Relaxed surfaces of HfFeTe (F-43m)

Miller indices refer to the conventional cell with roughly a = 6.0 Å. A slab's termination, or an adsorbate's site, needn't be the most stable one. Unless it was free, the lattice is the bulk crystal's, which may come from another functional.

A (111) slab (5 Fe, 5 Hf and 5 Te atoms), relaxed in r2SCAN with the first 7 atoms held:
15
Lattice="4.2554 0 0 -2.1277 3.6852 0 0 0 30.6352" pbc="T T F"
Fe 0 0 11.843
Hf 0 2.457 12.712
Te 0 0 14.449
Fe 0 2.457 15.318
Hf 2.128 1.228 16.186
Te 0 2.457 17.923
Fe 2.128 1.228 18.792
Te 0 2.457 7.555
Fe 2.128 1.228 8.393
Hf 0 0 9.223
Te 2.128 1.228 10.984
Hf 0 0 19.671
Te 2.128 1.228 21.414
Fe 0 0 22.244
Hf 0 2.457 23.158

A (110) slab (7 Fe, 7 Hf and 7 Te atoms), relaxed in r2SCAN:
21
Lattice="4.2554 0 0 0 6.018 0 0 0 27.7661" pbc="T T F"
Te 0 3.04 7.38
Hf 0 6.013 7.571
Fe 2.128 1.467 7.658
Hf 2.128 2.968 9.582
Fe 0 4.56 9.619
Te 2.128 5.99 9.657
Te 0 3.014 11.75
Hf 0 0.01 11.758
Fe 2.128 1.51 11.762
Te 2.128 0.006 13.883
Hf 2.128 3.02 13.883
Fe 0 4.522 13.883
Hf 0 0.01 16.008
Fe 2.128 1.51 16.005
Te 0 3.014 16.017
Fe 0 4.56 18.147
Te 2.128 5.99 18.109
Hf 2.128 2.968 18.184
Fe 2.128 1.467 20.108
Hf 0 6.013 20.195
Te 0 3.04 20.386

A (331) slab (10 Fe, 10 Hf and 10 Te atoms), relaxed in r2SCAN with the first 12 atoms held:
30
Lattice="4.2554 0 0 2.1277 9.2743 0 0 0 28.1159" pbc="T T F"
Te 4.255 3.905 11.642
Fe 2.128 2.441 11.987
Hf 4.255 0.976 12.332
Te 2.128 7.322 13.022
Fe 4.255 5.857 13.368
Hf 2.128 4.393 13.713
Te 2.128 1.464 14.403
Fe 0 0 14.748
Hf 4.255 7.81 15.093
Te 4.255 4.881 15.784
Fe 2.128 3.417 16.129
Hf 4.255 1.952 16.474
Te 4.256 2.832 7.521
Fe 2.128 1.42 8.018
Hf 2.128 9.216 8.257
Te 2.128 6.313 8.818
Fe 4.255 4.85 9.224
Hf 2.128 3.381 9.549
Te 2.128 0.457 10.305
Fe 2.128 8.32 10.595
Hf 4.255 6.802 10.913
Te 2.128 8.268 17.185
Fe 4.255 6.874 17.541
Hf 2.128 5.325 17.922
Te 2.128 2.38 18.497
Fe 4.255 0.972 18.836
Hf 4.255 8.768 19.303
Te 4.255 5.846 20.049
Fe 2.128 4.228 20.127
Hf 4.255 2.771 20.533

A (211) slab (10 Fe, 10 Hf and 10 Te atoms), relaxed in r2SCAN with the first 9 atoms held:
30
Lattice="4.2554 0 0 0 10.4235 0 0 0 27.2842" pbc="T T F"
Fe 0 0.869 12.414
Hf 0 3.474 12.414
Te 0 8.686 12.414
Hf 2.128 0 13.642
Te 2.128 5.212 13.642
Fe 2.128 7.818 13.642
Te 0 1.737 14.87
Fe 0 4.343 14.87
Hf 0 6.949 14.87
Te 0 1.765 7.504
Fe 2.128 0.982 8.827
Hf 2.128 3.404 8.766
Te 2.128 8.72 8.772
Hf 0 0.031 9.95
Te 0 5.255 9.926
Fe 0 7.848 9.987
Fe 2.128 4.288 11.149
Te 2.128 1.73 11.232
Hf 2.128 6.953 11.175
Fe 2.128 0.859 16.112
Hf 2.128 3.483 16.099
Te 2.128 8.701 16.119
Te 0 5.252 17.298
Fe 0 7.778 17.307
Hf 0 10.421 17.427
Fe 2.128 4.406 18.467
Te 2.128 1.814 18.554
Hf 2.128 6.998 18.583
Fe 0 1.187 19.66
Hf 0 3.595 19.728
